Relaxed structures from a DFT study of V on Ir's site at the 1/2⟨110⟩ edge dislocation in Ir (Fm-3m)

They can include metastable forms and reference structures, such as a clean host or a free molecule. Learned potentials proposed many of the starting structures, and made any amorphous part.

The defect in the dipole's cell (Ir743V), relaxed in PBEsol with the first 502 atoms held:
744
Lattice="42.242 0 0 0.0701 26.5451 2.3458 0 0 9.383" pbc="T T T"
Ir 19.674 1.133 0.743
Ir 2.668 1.22 0.73
Ir 16.853 1.278 0.72
Ir 5.489 1.352 0.706
Ir 8.315 1.439 0.677
Ir 11.181 1.449 0.669
Ir 14.026 1.4 0.69
Ir 28.224 7.383 0.734
Ir 25.526 7.457 0.736
Ir 22.84 7.565 0.741
Ir 41.702 7.654 0.747
Ir 30.897 0.72 0.81
Ir 33.708 0.748 0.805
Ir 28.086 0.762 0.802
Ir 36.507 0.834 0.788
Ir 25.286 0.861 0.784
Ir 22.484 0.992 0.763
Ir 39.303 0.955 0.769
Ir 42.103 1.085 0.75
Ir 20.177 7.7 0.76
Ir 2.107 7.796 0.775
Ir 17.555 7.863 0.803
Ir 4.707 7.96 0.83
Ir 7.276 8.044 0.896
Ir 9.841 8.022 0.949
Ir 12.414 8.031 0.931
Ir 14.977 8.009 0.867
Ir 6.8 3.602 1.431
Ir 9.733 3.622 1.377
Ir 12.665 3.618 1.392
Ir 26.747 3.003 1.547
Ir 23.969 3.109 1.533
Ir 37.836 3.08 1.538
Ir 21.181 3.238 1.515
Ir 40.616 3.198 1.523
Ir 1.162 3.329 1.503
Ir 18.383 3.382 1.49
Ir 3.962 3.468 1.474
Ir 15.565 3.534 1.456
Ir 24.257 9.728 1.515
Ir 21.604 9.854 1.529
Ir 21.813 16.566 1.547
Ir 29.52 2.937 1.554
Ir 32.292 2.931 1.555
Ir 35.063 2.984 1.55
Ir 18.97 10.005 1.554
Ir 3.313 10.1 1.57
Ir 5.931 10.223 1.606
Ir 13.737 10.248 1.623
Ir 16.351 10.158 1.589
Ir 8.541 10.271 1.633
Ir 11.137 10.272 1.638
Ir 19.172 16.71 1.567
Ir 16.514 16.827 1.579
Ir 5.818 16.881 1.584
Ir 8.494 16.936 1.588
Ir 11.169 16.945 1.59
Ir 13.844 16.908 1.586
Ir 8.284 5.759 2.011
Ir 11.192 5.761 1.983
Ir 14.15 5.728 2.069
Ir 17.116 5.632 2.23
Ir 5.264 5.703 2.182
Ir 30.916 5.138 2.314
Ir 25.435 5.249 2.306
Ir 28.178 5.171 2.312
Ir 33.652 5.159 2.313
Ir 36.393 5.227 2.308
Ir 39.138 5.327 2.3
Ir 22.684 5.359 2.296
Ir 41.892 5.447 2.288
Ir 19.923 5.49 2.277
Ir 2.424 5.579 2.26
Ir 22.99 12.017 2.301
Ir 20.355 12.164 2.323
Ir 23.235 18.714 2.306
Ir 20.597 18.867 2.339
Ir 21.048 25.434 2.341
Ir 40.864 25.39 2.347
Ir 1.424 25.523 2.329
Ir 4.221 25.648 2.309
Ir 18.241 25.573 2.321
Ir 7.017 25.749 2.291
Ir 15.44 25.696 2.301
Ir 9.823 25.798 2.282
Ir 12.638 25.779 2.285
Ir 17.726 12.317 2.352
Ir 4.569 12.395 2.368
Ir 15.094 12.433 2.383
Ir 7.204 12.476 2.398
Ir 9.835 12.503 2.415
Ir 12.462 12.49 2.409
Ir 17.926 18.993 2.353
Ir 4.428 19.056 2.357
Ir 7.128 19.131 2.358
Ir 15.235 19.091 2.356
Ir 9.832 19.166 2.358
Ir 12.534 19.152 2.358
Ir 26.69 25.154 2.39
Ir 23.864 25.29 2.364
Ir 6.901 1.404 3.036
Ir 12.611 1.437 3.022
Ir 9.741 1.451 3.015
Ir 26.686 0.806 3.139
Ir 35.109 0.785 3.143
Ir 23.885 0.924 3.119
Ir 37.904 0.892 3.124
Ir 40.702 1.019 3.105
Ir 21.08 1.062 3.099
Ir 1.263 1.153 3.086
Ir 18.266 1.205 3.077
Ir 4.078 1.289 3.065
Ir 15.44 1.345 3.052
Ir 26.874 7.415 3.08
Ir 24.181 7.507 3.083
Ir 21.505 7.63 3.094
Ir 0.788 7.722 3.104
Ir 18.86 7.777 3.123
Ir 3.413 7.877 3.145
Ir 21.742 14.33 3.109
Ir 19.109 14.479 3.132
Ir 16.465 14.604 3.149
Ir 19.435 21.139 3.143
Ir 2.979 21.211 3.135
Ir 5.723 21.307 3.128
Ir 13.938 21.339 3.125
Ir 16.682 21.254 3.132
Ir 8.463 21.368 3.123
Ir 11.2 21.38 3.123
Ir 29.49 0.733 3.153
Ir 32.305 0.725 3.155
Ir 16.264 7.949 3.179
Ir 5.994 8.019 3.209
Ir 13.695 8.034 3.247
Ir 5.849 14.661 3.157
Ir 8.505 14.715 3.168
Ir 11.159 14.723 3.171
Ir 13.813 14.687 3.163
Ir 25.017 20.865 3.222
Ir 22.2 21.005 3.166
Ir 8.557 8.041 3.273
Ir 11.129 8.018 3.297
Ir 8.262 3.624 3.741
Ir 11.193 3.619 3.722
Ir 19.783 3.308 3.849
Ir 2.56 3.398 3.836
Ir 5.374 3.54 3.803
Ir 16.979 3.456 3.82
Ir 14.134 3.597 3.773
Ir 30.906 2.926 3.9
Ir 28.134 2.964 3.897
Ir 33.677 2.951 3.899
Ir 36.449 3.028 3.89
Ir 25.36 3.052 3.886
Ir 39.225 3.137 3.877
Ir 22.576 3.172 3.871
Ir 42.009 3.262 3.859
Ir 25.59 9.676 3.856
Ir 22.928 9.787 3.867
Ir 20.285 9.927 3.886
Ir 2.001 10.024 3.9
Ir 17.659 10.085 3.916
Ir 4.623 10.17 3.934
Ir 23.126 16.487 3.878
Ir 20.495 16.641 3.904
Ir 4.482 16.838 3.927
Ir 17.845 16.773 3.92
Ir 7.156 16.914 3.933
Ir 9.832 16.946 3.935
Ir 12.507 16.933 3.934
Ir 15.18 16.873 3.929
Ir 1.507 23.342 3.911
Ir 20.944 23.258 3.926
Ir 18.154 23.39 3.906
Ir 4.286 23.459 3.897
Ir 7.058 23.548 3.886
Ir 15.374 23.501 3.892
Ir 9.83 23.593 3.882
Ir 12.601 23.575 3.884
Ir 15.043 10.213 3.953
Ir 7.238 10.257 3.968
Ir 9.84 10.274 3.984
Ir 12.435 10.265 3.979
Ir 23.743 23.113 3.952
Ir 9.744 5.763 4.33
Ir 6.777 5.737 4.43
Ir 12.648 5.752 4.35
Ir 15.676 5.691 4.517
Ir 24.061 5.301 4.647
Ir 37.765 5.274 4.65
Ir 21.305 5.423 4.634
Ir 40.514 5.385 4.641
Ir 1.031 5.513 4.623
Ir 3.833 5.646 4.58
Ir 18.526 5.561 4.604
Ir 24.311 11.953 4.638
Ir 5.619 25.703 4.646
Ir 14.04 25.745 4.637
Ir 8.418 25.781 4.63
Ir 11.232 25.798 4.628
Ir 29.547 5.148 4.66
Ir 32.284 5.142 4.66
Ir 26.807 5.205 4.655
Ir 35.022 5.188 4.657
Ir 21.671 12.089 4.657
Ir 19.04 12.241 4.683
Ir 3.253 12.332 4.699
Ir 5.886 12.443 4.729
Ir 16.41 12.382 4.713
Ir 13.778 12.468 4.744
Ir 21.922 18.794 4.672
Ir 19.265 18.933 4.693
Ir 16.582 19.046 4.701
Ir 5.777 19.098 4.703
Ir 13.885 19.127 4.703
Ir 8.48 19.154 4.704
Ir 11.183 19.165 4.704
Ir 25.277 25.217 4.721
Ir 22.454 25.363 4.698
Ir 19.644 25.504 4.677
Ir 42.266 25.457 4.684
Ir 2.823 25.587 4.665
Ir 16.84 25.638 4.656
Ir 8.52 12.495 4.755
Ir 11.148 12.501 4.761
Ir 28.104 25.104 4.752
Ir 19.675 1.132 5.434
Ir 42.103 1.085 5.442
Ir 2.668 1.22 5.422
Ir 16.853 1.279 5.411
Ir 5.489 1.353 5.398
Ir 8.315 1.439 5.369
Ir 11.181 1.449 5.36
Ir 14.027 1.4 5.381
Ir 28.224 7.383 5.425
Ir 25.526 7.457 5.427
Ir 22.84 7.565 5.433
Ir 41.702 7.653 5.439
Ir 23.057 14.252 5.441
Ir 30.897 0.719 5.501
Ir 33.708 0.748 5.496
Ir 28.086 0.762 5.494
Ir 36.507 0.834 5.479
Ir 25.286 0.861 5.475
Ir 22.484 0.992 5.455
Ir 39.303 0.955 5.46
Ir 20.177 7.7 5.451
Ir 2.107 7.796 5.467
Ir 17.555 7.863 5.494
Ir 4.706 7.96 5.521
Ir 20.427 14.406 5.467
Ir 17.789 14.546 5.487
Ir 4.521 14.617 5.497
Ir 7.177 14.694 5.509
Ir 9.832 14.725 5.517
Ir 12.485 14.711 5.514
Ir 15.139 14.652 5.502
Ir 23.603 20.935 5.532
Ir 20.814 21.075 5.497
Ir 18.057 21.2 5.483
Ir 4.352 21.263 5.477
Ir 7.094 21.343 5.471
Ir 15.309 21.3 5.474
Ir 9.832 21.38 5.468
Ir 12.568 21.366 5.469
Ir 7.276 8.044 5.588
Ir 9.841 8.022 5.641
Ir 12.414 8.031 5.622
Ir 14.977 8.009 5.559
Ir 15.564 3.534 6.148
Ir 6.8 3.602 6.122
Ir 9.733 3.622 6.068
Ir 12.665 3.618 6.084
Ir 29.52 2.937 6.245
Ir 32.292 2.931 6.246
Ir 26.747 3.003 6.238
Ir 35.063 2.984 6.241
Ir 23.969 3.109 6.225
Ir 37.836 3.08 6.229
Ir 21.181 3.238 6.207
Ir 40.616 3.198 6.214
Ir 1.162 3.329 6.194
Ir 18.384 3.381 6.181
Ir 3.962 3.468 6.166
Ir 24.257 9.728 6.206
Ir 21.604 9.854 6.221
Ir 18.97 10.005 6.245
Ir 21.813 16.566 6.238
Ir 2.897 23.403 6.249
Ir 16.763 23.449 6.244
Ir 5.673 23.508 6.236
Ir 13.988 23.544 6.232
Ir 8.444 23.577 6.229
Ir 11.215 23.592 6.228
Ir 3.313 10.1 6.262
Ir 5.931 10.223 6.298
Ir 13.737 10.248 6.314
Ir 16.351 10.158 6.28
Ir 8.541 10.271 6.324
Ir 11.137 10.272 6.33
Ir 19.172 16.71 6.259
Ir 16.514 16.827 6.271
Ir 5.818 16.881 6.276
Ir 8.494 16.936 6.28
Ir 11.169 16.945 6.281
Ir 13.844 16.908 6.277
Ir 25.15 23.037 6.315
Ir 22.343 23.187 6.283
Ir 19.548 23.326 6.261
Ir 8.284 5.759 6.702
Ir 11.192 5.761 6.675
Ir 14.15 5.728 6.76
Ir 17.116 5.632 6.922
Ir 5.264 5.703 6.873
Ir 30.916 5.138 7.006
Ir 25.435 5.249 6.998
Ir 28.178 5.17 7.004
Ir 33.652 5.159 7.005
Ir 36.393 5.227 7
Ir 39.138 5.327 6.992
Ir 22.684 5.359 6.987
Ir 41.892 5.447 6.98
Ir 19.923 5.49 6.968
Ir 2.424 5.579 6.952
Ir 22.99 12.017 6.993
Ir 20.355 12.164 7.015
Ir 17.726 12.317 7.043
Ir 23.235 18.714 6.997
Ir 20.597 18.867 7.031
Ir 17.926 18.993 7.044
Ir 4.428 19.056 7.048
Ir 7.128 19.131 7.049
Ir 15.235 19.091 7.048
Ir 9.832 19.166 7.05
Ir 12.534 19.152 7.049
Ir 21.048 25.434 7.033
Ir 40.864 25.39 7.039
Ir 1.424 25.523 7.02
Ir 4.221 25.648 7.001
Ir 18.241 25.573 7.013
Ir 7.017 25.749 6.983
Ir 15.441 25.696 6.992
Ir 9.823 25.798 6.973
Ir 12.638 25.779 6.977
Ir 4.569 12.395 7.059
Ir 15.094 12.433 7.075
Ir 7.204 12.476 7.089
Ir 9.835 12.503 7.106
Ir 12.462 12.49 7.101
Ir 26.691 25.154 7.082
Ir 23.864 25.29 7.055
Ir 15.44 1.345 7.743
Ir 6.901 1.405 7.728
Ir 12.611 1.437 7.714
Ir 9.741 1.451 7.706
Ir 29.49 0.733 7.845
Ir 32.305 0.726 7.846
Ir 26.686 0.806 7.831
Ir 35.109 0.785 7.834
Ir 23.885 0.924 7.811
Ir 37.904 0.892 7.816
Ir 40.702 1.019 7.797
Ir 21.08 1.062 7.791
Ir 1.264 1.153 7.778
Ir 18.266 1.205 7.769
Ir 4.078 1.289 7.756
Ir 26.874 7.415 7.772
Ir 24.181 7.507 7.775
Ir 21.505 7.63 7.786
Ir 0.788 7.722 7.796
Ir 18.86 7.777 7.815
Ir 3.413 7.877 7.837
Ir 21.742 14.33 7.801
Ir 19.109 14.479 7.824
Ir 16.465 14.604 7.841
Ir 5.849 14.661 7.849
Ir 19.435 21.139 7.835
Ir 2.979 21.211 7.827
Ir 5.723 21.307 7.819
Ir 13.938 21.339 7.817
Ir 16.682 21.254 7.824
Ir 8.463 21.368 7.815
Ir 11.2 21.38 7.814
Ir 16.264 7.949 7.87
Ir 5.994 8.019 7.9
Ir 13.695 8.034 7.938
Ir 8.505 14.715 7.86
Ir 11.159 14.723 7.863
Ir 13.813 14.687 7.855
Ir 25.017 20.865 7.913
Ir 22.2 21.005 7.857
Ir 8.558 8.041 7.964
Ir 11.129 8.018 7.988
Ir 8.262 3.625 8.433
Ir 11.194 3.619 8.413
Ir 19.783 3.308 8.541
Ir 2.56 3.398 8.527
Ir 5.374 3.54 8.494
Ir 16.979 3.456 8.511
Ir 14.134 3.597 8.465
Ir 25.59 9.676 8.547
Ir 30.906 2.926 8.592
Ir 28.134 2.964 8.589
Ir 33.677 2.951 8.591
Ir 36.449 3.028 8.582
Ir 25.359 3.052 8.578
Ir 39.225 3.137 8.568
Ir 22.576 3.172 8.562
Ir 42.009 3.262 8.551
Ir 22.928 9.787 8.558
Ir 20.285 9.927 8.577
Ir 2.001 10.024 8.591
Ir 17.659 10.085 8.608
Ir 4.623 10.17 8.625
Ir 15.043 10.213 8.644
Ir 23.126 16.487 8.569
Ir 20.495 16.641 8.596
Ir 4.482 16.838 8.619
Ir 17.845 16.773 8.612
Ir 7.156 16.914 8.624
Ir 9.832 16.946 8.627
Ir 12.507 16.933 8.625
Ir 15.18 16.873 8.62
Ir 23.743 23.113 8.644
Ir 1.507 23.342 8.603
Ir 20.944 23.258 8.617
Ir 18.154 23.39 8.598
Ir 4.286 23.459 8.588
Ir 7.058 23.548 8.577
Ir 15.374 23.501 8.583
Ir 9.83 23.593 8.574
Ir 12.601 23.575 8.575
Ir 7.238 10.257 8.659
Ir 9.84 10.274 8.675
Ir 12.435 10.265 8.671
Ir 9.744 5.764 9.022
Ir 12.648 5.752 9.041
Ir 6.776 5.737 9.122
Ir 15.676 5.691 9.209
Ir 26.807 5.205 9.347
Ir 35.022 5.188 9.348
Ir 24.061 5.301 9.339
Ir 37.765 5.274 9.342
Ir 21.305 5.423 9.326
Ir 40.515 5.385 9.332
Ir 1.031 5.513 9.315
Ir 3.833 5.646 9.271
Ir 18.526 5.561 9.295
Ir 24.311 11.953 9.33
Ir 21.671 12.089 9.349
Ir 16.84 25.638 9.348
Ir 5.619 25.703 9.337
Ir 14.04 25.745 9.329
Ir 8.418 25.781 9.322
Ir 11.232 25.798 9.319
Ir 29.547 5.148 9.351
Ir 32.284 5.142 9.352
Ir 19.04 12.241 9.374
Ir 3.253 12.332 9.39
Ir 5.886 12.443 9.421
Ir 16.41 12.382 9.404
Ir 8.52 12.495 9.446
Ir 13.777 12.468 9.436
Ir 21.922 18.794 9.363
Ir 19.265 18.933 9.385
Ir 16.582 19.046 9.392
Ir 5.777 19.098 9.395
Ir 13.885 19.127 9.395
Ir 8.48 19.154 9.395
Ir 11.183 19.165 9.395
Ir 28.104 25.105 9.444
Ir 25.277 25.217 9.413
Ir 22.454 25.363 9.389
Ir 19.644 25.504 9.369
Ir 42.266 25.457 9.375
Ir 2.823 25.587 9.356
Ir 11.148 12.501 9.452
Ir 23.057 14.252 10.132
Ir 20.427 14.406 10.159
Ir 17.789 14.546 10.179
Ir 4.521 14.617 10.188
Ir 7.177 14.694 10.201
Ir 9.832 14.725 10.209
Ir 12.485 14.711 10.206
Ir 15.139 14.652 10.194
Ir 23.603 20.935 10.224
Ir 20.814 21.075 10.189
Ir 18.057 21.2 10.175
Ir 4.352 21.263 10.168
Ir 7.094 21.343 10.162
Ir 15.309 21.3 10.166
Ir 9.832 21.38 10.16
Ir 12.568 21.366 10.161
Ir 2.897 23.403 10.941
Ir 16.763 23.449 10.936
Ir 5.673 23.508 10.928
Ir 13.988 23.544 10.924
Ir 8.444 23.577 10.92
Ir 11.215 23.592 10.92
Ir 25.15 23.037 11.006
Ir 22.343 23.187 10.975
Ir 19.548 23.326 10.952
Ir 30.927 7.353 0.733
Ir 33.63 7.373 0.732
Ir 36.331 7.436 0.733
Ir 39.025 7.532 0.737
Ir 26.925 9.634 1.507
Ir 29.598 9.582 1.502
Ir 32.274 9.576 1.503
Ir 34.949 9.623 1.505
Ir 37.62 9.698 1.512
Ir 40.283 9.813 1.522
Ir 0.686 9.95 1.541
Ir 32.286 16.243 1.451
Ir 27.058 16.293 1.477
Ir 29.655 16.253 1.453
V 34.848 16.302 1.464
Ir 24.441 16.408 1.513
Ir 37.434 16.365 1.506
Ir 40.097 16.521 1.542
Ir 0.485 16.663 1.564
Ir 3.144 16.787 1.577
Ir 30.961 18.503 2.136
Ir 33.53 18.44 2.183
Ir 25.826 18.547 2.247
Ir 28.392 18.486 2.18
Ir 36.087 18.492 2.225
Ir 28.29 11.824 2.271
Ir 30.946 11.798 2.263
Ir 33.6 11.818 2.269
Ir 25.636 11.898 2.284
Ir 36.25 11.88 2.281
Ir 38.901 11.981 2.294
Ir 41.544 12.115 2.314
Ir 1.936 12.261 2.339
Ir 38.677 18.667 2.303
Ir 41.312 18.823 2.338
Ir 1.738 18.95 2.353
Ir 29.523 25.076 2.418
Ir 32.395 25.071 2.421
Ir 35.228 25.131 2.396
Ir 38.051 25.253 2.368
Ir 29.639 14.029 3.021
Ir 32.268 14.023 3.021
Ir 27.005 14.073 3.047
Ir 34.895 14.081 3.026
Ir 29.575 7.362 3.079
Ir 32.278 7.356 3.079
Ir 34.981 7.399 3.078
Ir 37.68 7.479 3.08
Ir 40.367 7.59 3.086
Ir 37.525 14.147 3.071
Ir 24.372 14.179 3.079
Ir 40.159 14.286 3.099
Ir 0.553 14.429 3.124
Ir 3.196 14.561 3.143
Ir 0.226 21.094 3.147
Ir 36.877 20.841 3.244
Ir 39.697 20.962 3.171
Ir 28.016 20.782 3.395
Ir 33.883 20.76 3.403
Ir 30.954 20.758 3.454
Ir 28.261 9.602 3.85
Ir 30.936 9.574 3.846
Ir 33.611 9.59 3.848
Ir 30.96 16.249 3.795
Ir 25.745 16.342 3.842
Ir 28.358 16.266 3.809
Ir 33.567 16.258 3.77
Ir 36.153 16.314 3.81
Ir 36.286 9.651 3.853
Ir 38.953 9.752 3.861
Ir 41.607 9.879 3.876
Ir 38.776 16.446 3.871
Ir 41.412 16.594 3.901
Ir 1.818 16.728 3.918
Ir 40.961 23.213 3.93
Ir 35.333 22.938 3.999
Ir 26.57 22.961 3.988
Ir 38.16 23.072 3.957
Ir 29.486 22.899 4.052
Ir 32.419 22.895 4.054
Ir 29.676 18.493 4.496
Ir 32.248 18.493 4.494
Ir 34.815 18.474 4.548
Ir 29.617 11.804 4.612
Ir 32.272 11.801 4.61
Ir 34.925 11.826 4.629
Ir 26.963 11.855 4.623
Ir 37.577 11.924 4.633
Ir 40.225 12.044 4.649
Ir 27.111 18.5 4.558
Ir 24.536 18.626 4.624
Ir 37.384 18.585 4.618
Ir 0.62 12.187 4.671
Ir 39.989 18.748 4.666
Ir 0.402 18.889 4.693
Ir 3.081 19.006 4.701
Ir 36.641 25.187 4.726
Ir 39.457 25.32 4.702
Ir 30.959 25.068 4.769
Ir 33.816 25.089 4.757
Ir 30.927 7.353 5.424
Ir 33.63 7.372 5.424
Ir 36.332 7.435 5.425
Ir 39.025 7.532 5.427
Ir 28.322 14.044 5.378
Ir 30.953 14.021 5.364
Ir 33.581 14.035 5.374
Ir 25.688 14.118 5.409
Ir 36.21 14.096 5.402
Ir 38.843 14.211 5.431
Ir 41.478 14.357 5.459
Ir 1.874 14.498 5.48
Ir 38.297 20.895 5.542
Ir 41.088 21.029 5.502
Ir 1.603 21.155 5.486
Ir 26.486 20.815 5.643
Ir 35.388 20.788 5.668
Ir 29.5 20.762 5.789
Ir 32.402 20.757 5.789
Ir 32.246 16.249 6.141
Ir 29.656 16.254 6.145
Ir 26.925 9.634 6.198
Ir 29.598 9.582 6.193
Ir 32.273 9.577 6.192
Ir 34.949 9.618 6.196
Ir 37.621 9.699 6.202
Ir 40.283 9.813 6.213
Ir 0.685 9.95 6.232
Ir 27.051 16.294 6.169
Ir 34.857 16.273 6.163
Ir 24.436 16.409 6.206
Ir 37.481 16.372 6.2
Ir 40.098 16.521 6.233
Ir 0.494 16.664 6.255
Ir 3.149 16.787 6.269
Ir 36.755 23.001 6.322
Ir 39.564 23.144 6.289
Ir 0.114 23.279 6.266
Ir 28.012 22.911 6.367
Ir 30.952 22.9 6.406
Ir 33.888 22.897 6.379
Ir 30.962 18.503 6.831
Ir 25.825 18.548 6.938
Ir 28.393 18.485 6.871
Ir 33.534 18.469 6.861
Ir 36.095 18.509 6.931
Ir 28.29 11.824 6.963
Ir 30.944 11.797 6.955
Ir 33.597 11.813 6.967
Ir 25.636 11.898 6.976
Ir 36.253 11.876 6.977
Ir 38.904 11.98 6.986
Ir 41.545 12.115 7.006
Ir 1.937 12.261 7.03
Ir 38.679 18.669 6.994
Ir 41.312 18.821 7.029
Ir 1.739 18.95 7.044
Ir 29.524 25.076 7.109
Ir 32.395 25.071 7.112
Ir 35.229 25.131 7.087
Ir 38.051 25.252 7.06
Ir 29.639 14.028 7.716
Ir 32.266 14.02 7.715
Ir 27.005 14.073 7.738
Ir 34.895 14.059 7.734
Ir 29.577 7.365 7.771
Ir 32.278 7.357 7.77
Ir 34.981 7.401 7.768
Ir 37.68 7.48 7.772
Ir 40.365 7.593 7.778
Ir 37.529 14.144 7.766
Ir 24.373 14.179 7.771
Ir 40.159 14.284 7.794
Ir 0.554 14.429 7.816
Ir 3.196 14.561 7.835
Ir 0.225 21.094 7.838
Ir 36.872 20.828 7.929
Ir 39.7 20.962 7.864
Ir 28.018 20.783 8.088
Ir 30.956 20.757 8.147
Ir 33.852 20.768 8.1
Ir 28.261 9.603 8.541
Ir 30.936 9.575 8.539
Ir 33.612 9.59 8.54
Ir 36.285 9.652 8.545
Ir 30.963 16.246 8.488
Ir 25.745 16.342 8.532
Ir 28.358 16.265 8.498
Ir 33.564 16.251 8.521
Ir 38.952 9.755 8.554
Ir 41.608 9.88 8.567
Ir 36.152 16.306 8.557
Ir 38.777 16.442 8.563
Ir 41.412 16.594 8.59
Ir 1.818 16.728 8.608
Ir 40.961 23.213 8.622
Ir 29.49 22.9 8.744
Ir 32.409 22.905 8.747
Ir 35.333 22.931 8.689
Ir 26.569 22.961 8.68
Ir 38.162 23.073 8.65
Ir 27.113 18.5 9.248
Ir 29.679 18.487 9.192
Ir 32.259 18.497 9.181
Ir 29.616 11.804 9.304
Ir 32.266 11.788 9.301
Ir 34.924 11.844 9.316
Ir 26.962 11.855 9.314
Ir 37.582 11.913 9.324
Ir 40.226 12.045 9.341
Ir 34.823 18.45 9.265
Ir 24.536 18.626 9.316
Ir 37.382 18.584 9.312
Ir 0.62 12.187 9.363
Ir 39.99 18.746 9.362
Ir 0.401 18.889 9.384
Ir 3.081 19.006 9.393
Ir 33.817 25.091 9.448
Ir 36.639 25.186 9.417
Ir 39.459 25.322 9.395
Ir 30.958 25.07 9.462
Ir 28.323 14.042 10.069
Ir 30.955 14.018 10.055
Ir 25.689 14.119 10.101
Ir 33.593 14.063 10.077
Ir 36.202 14.115 10.102
Ir 38.842 14.211 10.123
Ir 41.477 14.356 10.151
Ir 1.873 14.498 10.172
Ir 38.29 20.893 10.234
Ir 41.087 21.029 10.194
Ir 1.603 21.155 10.178
Ir 26.484 20.814 10.333
Ir 35.383 20.783 10.359
Ir 29.504 20.762 10.479
Ir 32.402 20.751 10.489
Ir 36.752 23.001 11.011
Ir 39.563 23.143 10.98
Ir 0.114 23.279 10.957
Ir 28.012 22.909 11.057
Ir 30.956 22.899 11.101
Ir 33.888 22.896 11.066
